Relaxed point defects in GeSi2O6 (C2)

Each is one defect in a periodic cell, named by the atoms that it adds and removes. Nearby atoms may have rearranged, and its site needn't be the most stable one. Unless it was free, the lattice is the bulk crystal's, which may come from another functional.

One O vacancy (Ge8O47Si16, charge +2), loosely relaxed in r2SCAN:
71
Lattice="-8.5961 0 -5.486 -8.6945 0 5.4891 -0.0492 9.7958 5.4875" pbc="T T T"
O -10.444 0.441 -3.104
O -6.559 0.301 -2.309
Si -11.003 1.316 -1.868
Si -6.514 3.742 -1.749
O -4.064 0.87 -1.602
O -12.438 0.767 -1.366
O -7.973 3.19 -1.333
O -9.958 1.256 -0.636
O -5.504 3.716 -0.462
O -9.989 6.196 -0.502
Ge -8.648 2.235 -0.028
Ge -13.07 4.67 -0.041
Ge -8.613 7.156 0.017
O -11.773 3.639 0.539
O -2.688 3.831 0.475
O -7.423 1.177 0.624
O -7.3 6.136 0.582
O -4.903 0.941 1.228
O -9.238 3.299 1.231
O -13.349 0.844 1.295
O -13.518 5.706 1.294
O -9.13 8.241 1.297
O -4.787 5.658 1.393
Si -10.687 3.806 1.718
Si -6.278 6.167 1.846
Si -10.583 8.747 1.784
Si -6.381 1.309 1.859
Si -1.915 3.834 2.015
O -10.549 5.283 2.335
O -10.573 0.33 2.386
O -6.119 7.662 2.44
O -6.343 2.793 2.473
O -1.803 5.325 2.533
Si -14.051 1.208 2.661
O -14.456 2.743 2.684
O -11.162 7.762 2.943
O -6.802 0.309 3.045
O -11.194 2.863 2.989
O -6.884 5.268 3.049
O -2.597 2.844 3.065
O -15.408 5.18 3.067
O -2.58 7.735 3.092
Si -11.154 1.325 3.476
Si -11.006 6.271 3.532
Si -15.343 8.613 3.639
Si -6.847 3.776 3.652
Si -2.417 6.259 3.73
Si -6.642 8.546 3.677
O -8.369 3.345 4.109
O -12.437 5.782 4.14
O -3.865 5.69 4.157
O -8.111 8.161 4.193
O -9.927 6.117 4.754
O -10.311 1.39 4.869
O -5.824 3.688 4.906
O -5.584 8.443 4.924
O -14.354 8.592 4.936
Ge -9.598 2.949 5.23
Ge -12.901 4.788 5.49
Ge -8.69 7.131 5.489
Ge -12.998 9.551 5.454
Ge -4.437 9.6 5.507
O -2.983 8.776 5.957
O -7.45 6.088 6.141
O -11.746 8.49 6.063
O -9.277 8.105 6.817
O -9.193 3.247 6.901
Si -10.727 8.59 7.321
Si -6.359 6.169 7.351
O -6.191 7.662 7.94
O -8.204 8.116 9.619

One O vacancy (Ge8O47Si16, charge +1, atomic moments summing to 0.7 μB), loosely relaxed in r2SCAN:
71
Lattice="-8.5961 0 -5.486 -8.6945 0 5.4891 -0.0492 9.7958 5.4875" pbc="T T T"
O -10.464 0.381 -3.046
O -6.576 0.318 -2.276
Si -10.959 1.319 -1.828
Si -6.592 3.749 -1.75
O -4.059 0.827 -1.632
O -12.423 0.83 -1.327
O -8.044 3.171 -1.341
O -9.927 1.201 -0.578
O -9.994 6.235 -0.561
O -5.667 3.805 -0.421
Ge -12.975 4.762 -0.061
Ge -8.637 2.222 0.01
Ge -8.642 7.184 0.015
Ge -4.325 4.806 0.083
O -11.588 3.804 0.398
O -7.35 1.212 0.625
O -7.412 6.093 0.613
O -3.053 3.764 0.703
O -4.825 0.863 1.187
O -13.422 0.825 1.291
O -9.206 3.237 1.328
O -13.504 5.689 1.327
O -9.151 8.207 1.344
O -4.89 5.809 1.389
Si -10.672 3.8 1.716
Si -6.267 1.299 1.83
Si -10.612 8.707 1.814
Si -6.397 6.147 1.882
Si -1.99 3.822 1.957
O -10.549 0.365 2.367
O -6.05 2.781 2.404
O -10.522 5.239 2.419
O -1.869 5.333 2.499
O -6.314 7.643 2.475
Si -14.061 1.214 2.68
O -14.472 2.745 2.734
O -11.407 2.804 2.792
O -11.223 7.705 2.942
O -6.717 0.308 3.015
O -6.915 5.147 3.05
O -15.491 5.159 3.007
O -2.473 2.839 3.133
O -2.589 7.791 3.074
Si -11.151 1.364 3.457
Si -6.655 3.652 3.632
Si -11.051 6.232 3.588
Si -15.317 8.623 3.636
Si -2.425 6.3 3.673
Si -6.708 8.571 3.712
O -3.901 5.85 4.148
O -7.947 2.88 4.189
O -12.471 5.731 4.187
O -8.174 8.257 4.277
O -10.304 1.498 4.804
O -9.97 6.165 4.814
O -5.608 3.682 4.862
O -5.59 8.42 4.9
O -14.298 8.568 4.908
Ge -9.481 3.131 4.991
Ge -4.39 9.55 5.442
Ge -8.709 7.146 5.523
Ge -12.986 9.571 5.452
O -2.959 8.721 5.948
O -11.702 8.536 6.04
O -7.412 6.112 6.078
O -9.29 3.328 6.763
O -9.253 8.099 6.881
Si -6.368 6.152 7.332
Si -10.707 8.637 7.317
O -6.222 7.636 7.942
O -8.179 8.181 9.665

One interstitial O atom (Ge8O49Si16, charge -2), loosely relaxed in r2SCAN:
73
Lattice="-8.5961 0 -5.486 -8.6945 0 5.4891 -0.0492 9.7958 5.4875" pbc="T T T"
O -10.562 0.327 -3.141
O -6.731 0.286 -2.551
Si -10.957 1.318 -1.931
Si -6.621 3.749 -1.875
O -3.784 0.704 -1.346
O -12.384 0.888 -1.312
O -8.076 3.283 -1.337
O -9.879 1.239 -0.717
O -5.54 3.61 -0.672
O -9.534 6.106 -0.688
Ge -8.698 2.327 -0.015
Ge -12.967 4.812 -0.035
Ge -4.395 4.72 0.068
Ge -8.339 7.17 0.226
O -7.127 5.867 0.443
O -15.962 1.252 0.516
O -3.021 3.741 0.594
O -7.497 1.323 0.733
O -11.9 3.653 0.738
O -9.615 7.994 1.126
O -4.926 1.024 1.234
O -13.544 5.877 1.229
O -13.479 0.867 1.25
O -9.352 3.327 1.26
O -4.832 5.687 1.438
O -7.159 7.866 1.657
Si -14.949 1.283 1.791
Si -1.958 3.79 1.813
Si -10.883 8.603 1.81
Si -6.354 1.411 1.873
Si -10.772 3.765 1.894
Si -6.297 6.385 1.881
O -10.486 0.38 2.414
O -14.853 2.777 2.398
O -6.204 2.906 2.442
O -1.695 5.262 2.397
O -10.637 5.261 2.477
O -2.483 2.831 3.016
O -15.419 5.228 2.993
O -7.066 5.334 2.952
O -6.766 0.414 3.084
O -11.195 2.78 3.108
O -5.566 7.352 3.119
O -11.317 7.736 3.122
O -2.295 7.689 3.084
Si -6.721 8.496 3.405
Si -6.783 3.906 3.579
Si -11.054 1.263 3.65
Si -11.123 6.236 3.683
Si -2.072 6.196 3.686
Si -15.305 8.698 3.659
O -8.228 8.053 3.961
O -8.186 3.292 4.133
O -12.558 5.731 4.22
O -3.498 5.661 4.233
O -16.683 8.287 4.355
O -5.707 3.893 4.801
O -14.114 8.556 4.754
O -9.987 1.209 4.872
O -10.054 6.18 4.903
O -6.101 8.862 4.992
Ge -8.688 2.237 5.434
Ge -8.696 7.196 5.391
Ge -12.941 9.617 5.468
Ge -4.633 9.631 5.457
O -7.497 6.126 6.095
O -11.713 8.579 6.149
O -3.499 8.549 6.226
O -9.183 8.265 6.705
O -9.232 3.218 6.772
Si -6.412 6.248 7.295
Si -10.613 8.658 7.347
O -6.334 7.736 7.897

One interstitial O atom (Ge8O49Si16, charge -1, atomic moments summing to 0.9 μB), loosely relaxed in r2SCAN:
73
Lattice="-8.5961 0 -5.486 -8.6945 0 5.4891 -0.0492 9.7958 5.4875" pbc="T T T"
O -10.458 0.329 -3.116
O -6.659 0.387 -2.409
Si -10.95 1.293 -1.91
Si -6.659 3.767 -1.885
O -12.388 0.813 -1.352
O -8.103 3.26 -1.357
O -3.781 0.787 -1.324
O -9.903 1.227 -0.669
O -5.605 3.659 -0.659
O -9.814 6.036 -0.709
Ge -8.665 2.281 -0.02
Ge -12.99 4.739 -0.013
Ge -4.393 4.732 0.007
Ge -8.574 7.062 0.001
O -7.336 5.96 0.548
O -16.027 1.235 0.612
O -11.773 3.669 0.642
O -3.108 3.687 0.595
O -7.423 1.276 0.668
O -13.506 0.881 1.244
O -9.383 8.036 1.205
O -4.88 0.966 1.322
O -9.263 3.288 1.28
O -13.546 5.766 1.291
O -4.908 5.771 1.3
Si -14.952 1.317 1.835
Si -2.031 3.758 1.801
O -6.954 7.982 1.847
Si -10.741 8.62 1.808
Si -6.343 1.38 1.873
Si -10.697 3.762 1.854
Si -6.337 6.382 1.868
O -10.511 0.376 2.412
O -14.847 2.842 2.371
O -6.236 2.891 2.42
O -10.554 5.263 2.425
O -1.882 5.262 2.353
O -2.506 2.8 3.021
O -15.49 5.274 3.044
O -6.938 5.356 3.027
O -5.467 7.463 3.042
O -6.815 0.397 3.081
O -11.181 2.805 3.068
O -11.235 7.718 3.066
O -2.417 7.707 3.068
Si -6.646 8.598 3.534
Si -11.041 1.298 3.636
Si -6.759 3.872 3.599
Si -11.061 6.219 3.637
Si -2.315 6.191 3.607
Si -15.332 8.677 3.635
O -8.134 8.11 4.068
O -8.178 3.313 4.157
O -12.499 5.708 4.163
O -3.747 5.707 4.178
O -16.749 8.181 4.226
O -5.696 3.772 4.83
O -14.218 8.566 4.807
O -9.971 1.23 4.855
O -10.005 6.167 4.867
O -5.921 8.782 5.054
Ge -8.687 7.187 5.429
Ge -8.693 2.26 5.459
Ge -12.991 9.614 5.464
Ge -4.502 9.661 5.503
O -7.464 6.127 6.099
O -11.745 8.58 6.121
O -3.27 8.586 6.133
O -9.227 8.215 6.749
O -9.279 3.271 6.76
Si -6.402 6.233 7.318
Si -10.666 8.663 7.333
O -6.27 7.732 7.891

One interstitial Si atom (Ge8O48Si17, charge +4), loosely relaxed in r2SCAN:
73
Lattice="-8.5961 0 -5.486 -8.6945 0 5.4891 -0.0492 9.7958 5.4875" pbc="T T T"
O -10.385 0.421 -3.112
O -6.86 0.421 -2.376
Si -10.836 1.362 -1.885
Si -6.749 3.782 -1.856
O -12.352 0.845 -1.414
O -3.818 0.81 -1.318
O -8.12 3.264 -1.215
O -9.91 6.1 -0.653
O -9.909 1.202 -0.574
O -5.618 3.67 -0.637
Ge -12.969 0.165 0.002
Ge -4.323 4.542 -0.002
Ge -12.968 4.645 0.001
Ge -8.695 7.147 -0.001
Ge -8.646 2.224 0.107
O -16.029 1.202 0.575
O -11.696 3.598 0.585
O -3.029 3.671 0.636
O -7.416 6.124 0.65
O -7.411 1.168 0.761
O -4.911 6.091 1.02
O -4.83 0.81 1.319
O -13.587 0.843 1.419
O -9.228 3.252 1.401
O -13.515 5.624 1.357
O -9.199 8.115 1.355
Si -10.626 8.718 1.822
Si -6.25 1.304 1.889
Si -15.103 1.361 1.887
Si -10.703 3.719 1.857
Si -1.899 3.783 1.854
Si -6.457 6.31 1.916
O -10.733 0.373 2.279
O -1.863 5.32 2.337
O -6.09 2.83 2.391
O -14.938 2.871 2.405
O -10.693 5.252 2.424
O -6.185 7.81 2.386
O -11.256 2.831 3.096
O -2.405 2.871 3.082
O -6.645 5.252 3.065
O -2.585 7.678 3.066
O -11.156 7.811 3.102
O -6.611 0.373 3.21
O -15.477 5.32 3.152
Si -11.094 1.305 3.601
Si -6.638 3.719 3.631
Si -2.391 6.158 3.632
Si -10.884 6.311 3.573
Si -15.319 8.621 3.576
Si -6.717 8.717 3.665
O -8.114 3.257 4.089
O -3.827 5.625 4.131
O -8.144 8.112 4.131
O -16.684 8.18 4.253
O -12.432 6.09 4.468
O -9.931 1.171 4.725
O -9.93 6.126 4.841
O -5.642 3.596 4.901
O -14.04 8.428 4.851
O -5.675 8.572 4.888
Ge -8.695 2.226 5.379
Ge -8.647 7.146 5.488
Si -13.018 7.281 5.489
Ge -4.373 9.578 5.488
O -7.432 6.101 6.142
O -11.996 8.429 6.129
O -3.072 8.571 6.086
O -9.221 3.265 6.702
O -9.35 8.183 6.723
Si -6.354 6.159 7.343
Si -10.714 8.621 7.403
O -6.159 7.678 7.909

One interstitial Si atom (Ge8O48Si17, charge +3, atomic moments summing to 0.8 μB), loosely relaxed in r2SCAN:
73
Lattice="-8.5961 0 -5.486 -8.6945 0 5.4891 -0.0492 9.7958 5.4875" pbc="T T T"
O -10.362 0.489 -3.133
O -6.88 0.488 -2.355
O -10.917 2.894 -2.285
Si -10.82 1.356 -1.851
Si -6.738 3.699 -1.861
O -12.346 0.86 -1.412
O -3.793 0.837 -1.314
O -8.158 3.25 -1.247
O -5.63 3.269 -0.714
O -9.887 6.095 -0.741
O -9.909 1.163 -0.531
Ge -12.969 0.164 0.001
Ge -4.321 4.172 -0.004
Ge -12.969 4.636 0.002
Ge -8.682 7.132 -0.04
Ge -8.664 2.241 0.106
O -16.03 1.162 0.534
O -11.71 3.593 0.617
O -3.02 3.268 0.718
O -7.465 6.105 0.69
O -7.447 1.172 0.777
O -4.943 6.28 1.104
O -9.16 8.229 1.225
O -4.855 0.835 1.312
O -13.519 5.619 1.346
O -13.592 0.862 1.413
O -9.233 3.296 1.387
Si -10.568 8.781 1.781
Si -6.276 1.317 1.886
Si -15.118 1.356 1.853
Si -1.91 3.699 1.861
Si -10.702 3.765 1.874
Si -6.438 6.37 1.903
O -10.725 0.37 2.294
O -15.021 2.894 2.289
O -1.958 5.27 2.261
O -6.121 2.848 2.377
O -10.718 5.297 2.425
O -6.349 7.879 2.418
O -2.636 7.661 3.041
O -11.221 2.85 3.111
O -6.623 5.296 3.064
O -10.99 7.881 3.07
O -6.618 0.369 3.194
O -15.383 5.27 3.23
Si -11.067 1.318 3.601
Si -6.639 3.763 3.614
Si -2.41 6.135 3.575
Si -10.903 6.372 3.585
Si -15.281 8.62 3.584
Si -6.772 8.78 3.706
O -8.107 3.295 4.1
O -3.824 5.62 4.144
O -16.658 8.14 4.202
O -8.18 8.227 4.261
O -12.398 6.284 4.382
O -9.896 1.173 4.711
O -9.878 6.105 4.799
O -5.631 3.592 4.871
O -14.043 8.478 4.864
O -5.672 8.615 4.878
Ge -8.677 2.24 5.38
Ge -8.659 7.132 5.528
Si -13.019 7.268 5.489
Ge -4.373 9.611 5.486
O -11.994 8.478 6.115
O -3.073 8.616 6.096
O -7.456 6.095 6.232
O -9.186 3.25 6.733
O -9.379 8.142 6.774
Si -6.336 6.134 7.401
Si -10.756 8.621 7.393
O -6.109 7.661 7.935

One interstitial Ge atom (Ge9O48Si16, charge +4), loosely relaxed in r2SCAN:
73
Lattice="-8.5961 0 -5.486 -8.6945 0 5.4891 -0.0492 9.7958 5.4875" pbc="T T T"
O -10.426 0.296 -2.926
O -6.824 0.3 -2.564
O -11.048 2.815 -2.325
Si -6.658 3.681 -1.917
Si -10.961 1.315 -1.752
O -3.795 0.94 -1.378
O -8.108 3.218 -1.382
O -12.43 0.816 -1.306
O -5.623 3.462 -0.666
O -9.894 6.12 -0.68
O -9.93 1.215 -0.502
Ge -8.794 7.286 -0.063
Ge -8.602 2.246 -0.016
Ge -4.314 4.362 -0.009
Ge -12.96 4.868 -0.008
O -15.984 1.222 0.492
O -7.338 1.244 0.649
O -11.66 3.875 0.608
O -3.015 3.459 0.662
O -7.647 6.36 1.068
O -4.944 5.489 1.201
O -13.501 0.773 1.319
O -9.113 3.379 1.252
O -13.497 5.854 1.346
O -4.825 0.929 1.358
O -9.436 7.825 1.601
Si -14.962 1.308 1.75
Si -10.573 3.768 1.772
Si -6.294 1.385 1.882
Si -1.964 3.687 1.899
Si -6.13 6.238 1.856
Si -10.879 8.688 1.946
O -10.55 0.457 2.343
O -14.847 2.809 2.316
O -1.912 5.252 2.332
O -6.216 2.926 2.426
O -10.281 5.382 2.395
O -5.798 7.692 2.415
Ge -8.659 6.419 2.735
O -11.089 2.927 3.037
O -11.538 7.681 3.047
O -2.33 7.747 2.993
O -6.765 0.457 3.125
O -15.407 5.245 3.136
O -7.033 5.381 3.064
Si -2.362 6.233 3.535
Si -6.452 8.691 3.528
Si -11.018 1.388 3.586
Si -11.192 6.229 3.604
Si -6.74 3.767 3.689
Si -15.346 8.753 3.687
O -7.885 7.817 3.878
O -3.827 5.848 4.118
O -8.201 3.37 4.202
O -12.369 5.459 4.251
O -9.681 6.359 4.399
O -9.977 1.245 4.821
O -5.664 3.876 4.862
O -14.291 8.519 4.896
O -5.649 8.71 4.907
Ge -8.713 2.249 5.481
Ge -8.536 7.274 5.538
Ge -13.01 9.575 5.481
Ge -4.358 9.781 5.474
O -11.715 8.525 6.047
O -3.064 8.711 6.04
O -7.435 6.106 6.149
O -9.178 8.401 6.641
O -9.21 3.236 6.836
Si -10.672 8.755 7.267
Si -6.368 6.227 7.417
O -6.414 7.742 7.957
O -8.243 8.41 9.811

One interstitial Ge atom (Ge9O48Si16, charge +2), loosely relaxed in r2SCAN:
73
Lattice="-8.5961 0 -5.486 -8.6945 0 5.4891 -0.0492 9.7958 5.4875" pbc="T T T"
O -10.409 0.384 -3.048
O -6.644 0.205 -2.491
Si -10.868 1.439 -1.917
Si -6.735 3.713 -1.885
O -12.42 1.121 -1.498
O -3.784 0.675 -1.443
O -8.134 3.35 -1.184
O -5.523 3.408 -0.821
O -9.935 6.29 -0.801
O -9.954 1.301 -0.586
Ge -12.882 0.238 -0.106
Ge -4.378 4.418 -0.054
Ge -12.959 4.754 -0.062
Ge -8.694 7.196 0.006
Ge -8.691 2.304 0.11
O -16.132 1.043 0.638
O -2.998 3.594 0.561
O -11.675 3.747 0.576
O -7.569 6.001 0.619
O -7.458 1.214 0.704
O -4.897 0.817 1.177
O -13.537 1.053 1.257
O -5.161 5.362 1.253
O -13.507 5.703 1.307
O -9.255 3.308 1.429
O -9.243 8.096 1.393
Si -15.051 1.265 1.823
Si -6.292 1.299 1.829
Si -1.911 3.846 1.757
Si -10.73 3.78 1.896
Si -6.573 5.972 1.872
Si -10.674 8.672 1.894
O -1.946 5.389 2.239
O -15.124 2.774 2.34
O -6.164 7.49 2.346
O -6.114 2.816 2.369
O -10.309 0.491 2.516
O -10.665 5.265 2.539
O -2.595 7.794 2.818
O -2.313 2.941 3.021
O -6.654 0.368 3.115
O -11.303 2.831 3.086
O -7.046 5.142 3.141
O -15.411 5.252 3.135
O -11.247 7.761 3.129
Si -2.417 6.303 3.499
Si -6.701 3.635 3.643
Si -6.623 8.508 3.579
Si -11.057 1.349 3.684
Si -11.061 6.272 3.715
Si -15.2 8.671 3.687
O -8.089 2.98 4.109
O -3.837 5.777 4.08
O -8.08 8.042 4.096
O -16.601 8.243 4.342
O -12.511 5.866 4.483
O -5.622 3.68 4.848
O -5.575 8.408 4.807
O -14.007 8.667 4.888
O -10.139 1.293 5.014
O -10.022 6.234 4.957
Ge -4.374 9.531 5.422
Ge -8.721 2.181 5.517
Ge -8.643 7.172 5.502
O -11.601 9.007 6.027
O -3.089 8.573 6.119
O -7.433 6.137 6.196
Ge -12.896 7.269 6.225
O -9.153 3.414 6.695
O -9.153 8.288 6.765
Si -10.542 8.868 7.311
Si -6.334 6.19 7.385
O -6.129 7.671 8.007

One interstitial Ge atom (Ge9O48Si16, charge +3, atomic moments summing to 0.8 μB), loosely relaxed in r2SCAN:
73
Lattice="-8.5961 0 -5.486 -8.6945 0 5.4891 -0.0492 9.7958 5.4875" pbc="T T T"
O -10.357 0.395 -3.061
O -6.664 0.269 -2.458
Si -10.838 1.414 -1.909
Si -6.742 3.739 -1.862
O -12.399 1.044 -1.521
O -3.798 0.687 -1.413
O -8.129 3.315 -1.175
O -5.538 3.491 -0.761
O -9.953 6.262 -0.785
O -9.966 1.268 -0.55
Ge -12.917 0.255 -0.108
Ge -4.344 4.444 -0.018
Ge -12.973 4.72 -0.036
Ge -8.708 7.18 -0.008
Ge -8.698 2.289 0.134
O -16.081 1.083 0.62
O -2.995 3.588 0.579
O -11.699 3.694 0.583
O -7.523 6.038 0.619
O -7.467 1.213 0.758
O -4.887 0.828 1.205
O -5.07 5.585 1.213
O -13.522 1.033 1.284
O -13.507 5.68 1.334
O -9.269 3.321 1.429
O -9.226 8.08 1.389
Si -15.045 1.307 1.843
Si -1.884 3.815 1.776
Si -6.275 1.321 1.851
Si -10.754 3.76 1.899
Si -6.557 6.074 1.894
Si -10.644 8.687 1.884
O -1.919 5.354 2.251
O -6.133 7.592 2.324
O -10.439 0.439 2.429
O -15.067 2.815 2.367
O -6.084 2.849 2.365
O -10.757 5.255 2.536
O -2.664 7.716 2.809
O -2.303 2.917 3.04
O -11.301 2.814 3.099
O -6.954 5.187 3.14
O -11.208 7.796 3.146
O -6.613 0.391 3.163
O -15.427 5.282 3.163
Si -2.436 6.244 3.51
Si -6.687 3.658 3.643
Si -6.618 8.569 3.594
Si -11.07 1.317 3.659
Si -11.003 6.306 3.699
Si -15.247 8.664 3.651
O -8.095 3.024 4.076
O -3.852 5.709 4.083
O -8.066 8.042 4.082
O -16.634 8.236 4.315
O -12.478 6.002 4.582
O -5.589 8.435 4.831
O -10.076 1.23 4.933
O -5.644 3.65 4.879
O -9.952 6.179 4.907
O -14.026 8.608 4.892
Ge -4.372 9.538 5.449
Ge -8.704 2.171 5.468
Ge -8.617 7.159 5.485
Ge -13.014 7.311 5.972
O -11.741 8.821 6.016
O -3.081 8.579 6.132
O -7.425 6.121 6.193
O -9.152 3.363 6.681
O -9.216 8.256 6.726
Si -10.606 8.771 7.314
Si -6.337 6.182 7.386
O -6.138 7.681 7.984

One interstitial Ge atom (Ge9O48Si16, charge +1, atomic moments summing to 0.8 μB), loosely relaxed in r2SCAN:
73
Lattice="-8.5961 0 -5.486 -8.6945 0 5.4891 -0.0492 9.7958 5.4875" pbc="T T T"
O -10.366 0.535 -3.088
O -6.61 0.179 -2.536
Si -10.938 1.463 -1.884
Si -6.86 3.635 -1.823
O -12.446 0.965 -1.517
O -3.765 0.79 -1.439
O -8.347 3.274 -1.312
O -9.99 6.254 -0.726
O -10.052 1.309 -0.536
O -5.93 3.261 -0.534
Ge -12.878 0.104 -0.081
Ge -12.943 4.748 -0.053
Ge -8.719 7.188 0.01
Ge -8.752 2.3 0.103
O -16.147 1.12 0.647
O -11.621 3.786 0.573
O -7.554 1.184 0.723
O -3.178 3.556 0.682
O -7.736 5.939 0.721
O -5.215 5.418 0.924
O -4.979 0.772 1.141
O -13.534 1.069 1.197
O -9.164 8.283 1.294
O -9.214 3.348 1.432
O -13.504 5.623 1.359
Si -6.359 1.245 1.824
Si -15.026 1.271 1.806
Si -2.065 3.848 1.809
Si -6.529 5.957 1.772
Si -10.68 3.856 1.891
Si -10.587 8.817 1.85
Si -14.917 6.119 1.961
O -2.039 5.418 2.261
O -6.158 7.473 2.27
O -6.162 2.726 2.427
O -15.097 2.761 2.392
O -10.282 0.53 2.506
O -10.625 5.353 2.504
O -2.492 7.872 2.955
O -6.704 0.282 3.088
O -11.232 2.897 3.087
O -2.456 2.99 3.121
O -6.86 5.131 3.095
O -11.056 7.889 3.102
O -15.411 5.183 3.2
Si -2.441 6.348 3.544
Si -6.553 8.474 3.513
Si -11.011 1.4 3.666
Si -6.665 3.631 3.662
Si -10.955 6.393 3.684
Si -15.184 8.605 3.699
O -3.875 5.827 4.111
O -7.982 8.049 4.134
O -8.098 3.145 4.207
O -16.603 8.115 4.271
O -12.39 6.093 4.462
O -5.449 8.388 4.698
O -5.573 3.639 4.859
O -9.901 6.243 4.908
O -14.056 8.602 4.926
O -10.103 1.339 4.998
Ge -13.083 4.195 5.044
Ge -4.35 9.57 5.378
Ge -8.57 7.188 5.535
Ge -8.744 2.272 5.571
O -11.535 9.014 6.048
O -3.047 8.671 6.118
Ge -12.695 6.892 6.191
O -7.416 6.097 6.25
O -9.279 3.43 6.775
O -9.126 8.28 6.796
Si -10.521 8.879 7.334
O -6.078 7.605 8.028

O in place of one Si atom (Ge8O49Si15, charge +2), loosely relaxed in r2SCAN:
72
Lattice="-8.5961 0 -5.486 -8.6945 0 5.4891 -0.0492 9.7958 5.4875" pbc="T T T"
O -10.533 0.347 -3.062
O -6.746 0.393 -2.302
Si -10.961 1.364 -1.886
O -6.523 3.595 -1.678
O -7.839 3.088 -1.524
O -3.705 0.802 -1.381
O -12.387 0.933 -1.245
O -9.803 1.313 -0.735
O -9.911 6.102 -0.697
O -5.751 3.399 -0.464
Ge -12.903 4.625 -0.087
Ge -4.39 4.691 -0.054
Ge -8.542 2.214 0.025
Ge -8.736 7.142 0.063
O -7.331 1.156 0.645
O -11.655 3.619 0.585
O -3.159 3.641 0.579
O -7.424 6.136 0.623
O -16.018 1.393 0.802
O -9.103 3.379 1.186
O -13.518 5.668 1.228
O -4.944 5.735 1.216
O -4.796 0.812 1.267
O -13.5 0.929 1.396
O -9.266 8.088 1.427
Si -6.224 1.276 1.837
Si -10.577 3.764 1.796
Si -2.065 3.814 1.784
Si -6.369 6.216 1.849
Si -10.721 8.632 1.881
Si -14.941 1.334 1.992
O -10.52 5.285 2.338
O -1.954 5.332 2.317
O -10.366 0.374 2.431
O -6.119 2.78 2.398
O -6.217 7.707 2.457
O -14.482 2.878 2.619
O -14.906 7.527 2.697
O -6.725 0.278 3.015
O -11.008 2.809 3.028
O -2.5 2.863 3.021
O -6.812 5.223 3.047
O -11.317 7.689 3.067
O -2.553 7.766 3.092
O -15.378 6.109 3.198
Si -10.929 1.311 3.631
Si -6.668 3.719 3.607
Si -11.112 6.166 3.563
Si -2.4 6.238 3.585
Si -6.712 8.642 3.685
Si -15.396 8.738 3.866
O -12.559 5.553 4.023
O -8.102 3.182 4.117
O -3.836 5.709 4.123
O -8.184 8.192 4.188
O -10.088 6.107 4.831
O -9.943 1.229 4.923
O -5.644 3.638 4.872
O -5.661 8.554 4.93
O -14.282 8.672 5.01
Ge -8.822 7.146 5.427
Ge -4.319 9.59 5.421
Ge -8.701 2.307 5.508
Ge -12.971 9.716 5.56
O -7.47 6.124 5.985
O -3.099 8.527 6.07
O -11.7 8.665 6.121
O -9.295 3.413 6.719
O -9.254 8.067 6.844
Si -6.35 6.203 7.083
Si -10.665 8.674 7.374
O -8.249 8.293 9.824

O in place of one Si atom (Ge8O49Si15, charge -2), loosely relaxed in r2SCAN:
72
Lattice="-8.5961 0 -5.486 -8.6945 0 5.4891 -0.0492 9.7958 5.4875" pbc="T T T"
O -10.184 0.188 -3.073
O -6.585 0.39 -2.375
Si -10.857 1.087 -1.893
O -8.379 2.624 -1.84
O -12.353 0.521 -1.509
O -3.685 0.843 -1.256
O -5.615 3.502 -0.695
O -9.866 6.018 -0.746
O -10.095 1.031 -0.459
Ge -8.401 6.95 -0.452
Ge -8.68 2.154 -0.249
Ge -4.368 4.664 -0.073
Ge -13.147 4.832 0.293
O -3.205 3.555 0.613
O -7.369 6.049 0.645
O -7.434 1.264 0.685
O -11.835 3.758 0.728
O -15.988 1.571 0.866
O -9.137 7.937 1.012
O -9.251 3.253 1.058
O -13.502 0.898 1.205
O -4.896 0.922 1.28
O -4.892 5.685 1.263
O -13.811 5.672 1.688
Si -10.435 8.521 1.718
Si -6.329 1.452 1.829
Si -10.602 3.705 1.781
Si -6.32 6.226 1.827
Si -2.158 3.666 1.864
Si -14.832 1.445 1.984
O -6.129 2.972 2.383
O -10.405 5.167 2.437
O -6.125 7.731 2.396
O -10.481 0.271 2.516
O -14.084 2.837 2.549
O -2.305 5.118 2.528
O -2.554 2.545 2.945
O -11.009 2.748 3.029
O -11.01 7.613 2.96
O -6.799 5.359 3.121
O -2.579 7.638 3.085
O -6.749 0.626 3.168
O -14.756 3.766 3.457
O -16.002 6.087 3.51
Si -10.934 6.144 3.596
Si -6.593 8.666 3.637
Si -10.925 1.287 3.687
Si -6.665 3.841 3.65
Si -2.516 6.161 3.74
O -8.106 3.291 4.142
O -12.386 5.692 4.17
O -8.048 8.189 4.186
O -3.911 5.915 4.535
O -9.901 6.113 4.847
O -9.872 1.275 4.928
O -5.676 3.778 4.933
O -14.358 8.613 4.867
O -5.55 8.563 4.87
Ge -13.02 9.591 5.44
Ge -8.675 7.18 5.484
Ge -4.336 9.634 5.54
Ge -8.687 2.413 5.551
O -3.067 8.604 6.127
O -7.468 6.181 6.238
O -11.855 8.526 6.194
O -9.393 3.542 6.668
O -9.328 8.144 6.786
Si -10.756 8.602 7.382
Si -6.626 6.422 7.636
O -6.262 8.027 7.787
Si -6.764 8.87 9.09
O -8.238 8.475 9.629
